Relaxed crystal structures

SnO (Pca21), relaxed in r2SCAN+rVV10:
{"group": "Pca2_1", "cell": {"a": 5.343, "b": 5.617, "c": 5.07}, "sites": [["Sn", "4a", -0.021, 0.2296, 0], ["O", "4a", 0.1267, 0.8991, 0.127]]}

Sn2OTe (P21/m), relaxed in r2SCAN+rVV10:
{"group": "P2_1/m", "cell": {"a": 10.358, "b": 4.047, "c": 4.809, "beta": 79}, "sites": [["Sn", "2e", 0.0852, 0.25, 0.7175], ["Sn", "2e", 0.7367, 0.25, 0.8305], ["Te", "2e", 0.3747, 0.25, 0.7753], ["O", "2e", 0.9097, 0.25, 0.0499]]}

PbSnO2 (P4mm), relaxed in r2SCAN+rVV10:
{"group": "P4mm", "cell": {"a": 3.868, "c": 4.898}, "sites": [["Sn", "1a", 0, 0, 0.221], ["Pb", "1b", 0.5, 0.5, 0.7419], ["O", "2c", 0.5, 0, 0.0109]]}

PbSnO2 (Pmma), relaxed in r2SCAN+rVV10:
{"group": "Pmma", "cell": {"a": 5.485, "b": 5.48, "c": 4.987}, "sites": [["Sn", "2e", 0.25, 0, 0.2176], ["Pb", "2f", 0.25, 0.5, 0.749], ["O", "4g", 0, 0.2413, 0]]}

PbSnO2 (Imma), relaxed in r2SCAN+rVV10:
{"group": "Imma", "cell": {"a": 5.523, "b": 5.462, "c": 9.885}, "sites": [["Sn", "4e", 0, 0.25, 0.1102], ["Pb", "4e", 0, 0.25, 0.6255], ["O", "8f", 0.2392, 0, 0]]}

SnGeO2 (Pmma), relaxed in r2SCAN+rVV10:
{"group": "Pmma", "cell": {"a": 5.176, "b": 5.19, "c": 4.597}, "sites": [["Ge", "2e", 0.25, 0, 0.2131], ["Sn", "2f", 0.25, 0.5, 0.7384], ["O", "4g", 0, 0.241, 0]]}

PbSnO2 (Pc), relaxed in r2SCAN+rVV10:
{"group": "Pc", "cell": {"a": 4.991, "b": 5.745, "c": 5.372, "beta": 91.06}, "sites": [["Sn", "2a", 0, 0.2256, 0.985], ["Pb", "2a", 0.4997, 0.7643, 0.0124], ["O", "2a", 0.089, 0.8946, 0.1275], ["O", "2a", 0.6023, 0.1341, 0.9115]]}

PbSnO2 (P4/nmm), relaxed in r2SCAN+rVV10:
{"group": "P4/nmm", "origin": 1, "cell": {"a": 3.873, "c": 9.928}, "sites": [["Sn", "2c", 0, 0.5, 0.125], ["Pb", "2c", 0, 0.5, 0.6388], ["O", "4f", 0, 0, 0.2374]]}
